Relaxed point defects in TaWV (P4/nmm)

Each is one defect in a periodic cell, named by the atoms that it adds and removes. Nearby atoms may have rearranged, and its site needn't be the most stable one. Unless it was free, the lattice is the bulk crystal's, which may come from another functional.

Cu in place of one Ta atom (CuTa17V18W18), relaxed in r2SCAN:
54
Lattice="9.4629 0 0 0 9.4629 0 0 0 9.4901" pbc="T T T"
Cu 0.794 0.792 0.921
Ta 3.922 0.792 0.898
Ta 7.128 0.792 0.898
Ta 0.794 3.92 0.898
Ta 3.935 3.932 0.904
Ta 7.116 3.932 0.904
Ta 0.794 7.126 0.898
Ta 3.934 7.114 0.904
Ta 7.116 7.114 0.903
W 2.352 2.35 2.523
W 8.697 2.35 2.523
W 5.525 2.364 2.537
W 2.366 5.523 2.537
W 8.683 5.523 2.536
W 2.352 8.695 2.523
W 5.525 8.681 2.537
W 8.698 8.695 2.522
W 5.525 5.523 2.559
V 0.792 0.79 3.934
V 3.938 0.791 3.973
V 7.109 0.791 3.972
V 0.793 3.936 3.973
V 3.958 3.956 3.997
V 7.09 3.956 3.997
V 0.793 7.108 3.972
V 3.957 7.088 3.997
V 7.09 7.088 3.997
V 2.378 2.376 5.488
V 5.523 2.373 5.52
V 8.669 2.376 5.488
V 2.375 5.522 5.52
V 5.524 5.522 5.529
V 8.673 5.522 5.52
V 2.378 8.668 5.488
V 5.523 8.672 5.52
V 8.669 8.668 5.488
W 0.793 0.791 6.88
W 3.937 0.791 6.961
W 7.112 0.791 6.961
W 0.793 3.935 6.961
W 3.948 3.946 6.967
W 7.101 3.946 6.967
W 0.793 7.11 6.961
W 3.948 7.099 6.967
W 7.101 7.099 6.967
Ta 2.332 2.33 8.6
Ta 8.718 2.33 8.6
Ta 5.525 2.367 8.604
Ta 2.369 5.523 8.604
Ta 5.525 5.523 8.622
Ta 8.682 5.523 8.604
Ta 2.332 8.716 8.6
Ta 5.525 8.679 8.604
Ta 8.718 8.716 8.599

Cu in place of one V atom (CuTa18V17W18, net moment 2 μB), relaxed in r2SCAN:
54
Lattice="9.4629 0 0 0 9.4629 0 0 0 9.4901" pbc="T T T"
Ta 3.939 0.789 0.908
Ta 7.101 0.789 0.908
Ta 0.789 3.939 0.908
Ta 3.946 3.946 0.869
Ta 7.094 3.946 0.869
Ta 0.789 7.101 0.908
Ta 3.946 7.094 0.869
Ta 7.094 7.094 0.869
Ta 0.789 0.789 0.952
W 5.52 2.37 2.518
W 2.37 5.52 2.518
W 5.52 5.52 2.508
W 8.67 5.52 2.518
W 5.52 8.67 2.518
W 2.376 2.376 2.569
W 8.664 2.376 2.569
W 2.376 8.664 2.569
W 8.664 8.664 2.569
V 3.961 0.789 3.986
V 7.079 0.789 3.986
V 3.939 3.939 3.96
V 7.101 3.939 3.96
V 0.789 3.961 3.986
V 0.789 7.079 3.986
V 3.939 7.101 3.96
V 7.101 7.101 3.96
Cu 0.789 0.789 4.089
V 2.381 2.381 5.53
V 5.52 2.368 5.498
V 8.659 2.381 5.53
V 2.368 5.52 5.498
V 5.52 5.52 5.481
V 8.672 5.52 5.498
V 2.381 8.659 5.53
V 5.52 8.672 5.498
V 8.659 8.659 5.53
W 3.939 0.789 6.948
W 7.101 0.789 6.948
W 0.789 3.939 6.948
W 3.94 3.94 6.936
W 7.1 3.94 6.936
W 0.789 7.101 6.948
W 3.94 7.1 6.936
W 7.1 7.1 6.936
W 0.789 0.789 6.972
Ta 2.361 2.361 8.607
Ta 5.52 2.358 8.588
Ta 8.679 2.361 8.607
Ta 2.358 5.52 8.588
Ta 5.52 5.52 8.564
Ta 8.682 5.52 8.588
Ta 2.361 8.679 8.607
Ta 5.52 8.682 8.588
Ta 8.679 8.679 8.607

Cu in place of one W atom (CuTa18V18W17), relaxed in r2SCAN:
54
Lattice="9.4629 0 0 0 9.4629 0 0 0 9.4901" pbc="T T T"
Ta 0.789 0.789 0.926
Ta 3.933 0.789 0.894
Ta 7.107 0.789 0.894
Ta 0.789 3.933 0.894
Ta 3.941 3.941 0.895
Ta 7.099 3.941 0.895
Ta 0.789 7.107 0.894
Ta 3.941 7.099 0.895
Ta 7.099 7.099 0.895
W 5.52 2.364 2.532
W 2.364 5.52 2.532
W 5.52 5.52 2.545
W 8.676 5.52 2.532
W 5.52 8.676 2.532
W 2.365 2.365 2.552
W 8.675 2.365 2.552
W 2.365 8.675 2.552
W 8.675 8.675 2.552
V 0.789 0.789 4.029
V 3.945 0.789 3.988
V 7.095 0.789 3.988
V 0.789 3.945 3.988
V 3.944 3.944 3.981
V 7.096 3.944 3.981
V 0.789 7.095 3.988
V 3.944 7.096 3.981
V 7.096 7.096 3.981
V 2.404 2.404 5.496
V 5.52 2.362 5.513
V 8.636 2.404 5.496
V 2.362 5.52 5.513
V 5.52 5.52 5.51
V 8.678 5.52 5.513
V 2.404 8.636 5.496
V 8.636 8.636 5.496
V 5.52 8.678 5.513
Cu 0.789 0.789 6.899
W 3.912 0.789 6.953
W 7.128 0.789 6.953
W 0.789 3.912 6.953
W 3.938 3.938 6.953
W 7.102 3.938 6.953
W 0.789 7.128 6.953
W 3.938 7.102 6.953
W 7.102 7.102 6.953
Ta 2.352 2.352 8.587
Ta 5.52 2.359 8.591
Ta 8.688 2.352 8.587
Ta 2.359 5.52 8.591
Ta 5.52 5.52 8.584
Ta 8.681 5.52 8.591
Ta 2.352 8.688 8.587
Ta 5.52 8.681 8.591
Ta 8.688 8.688 8.587
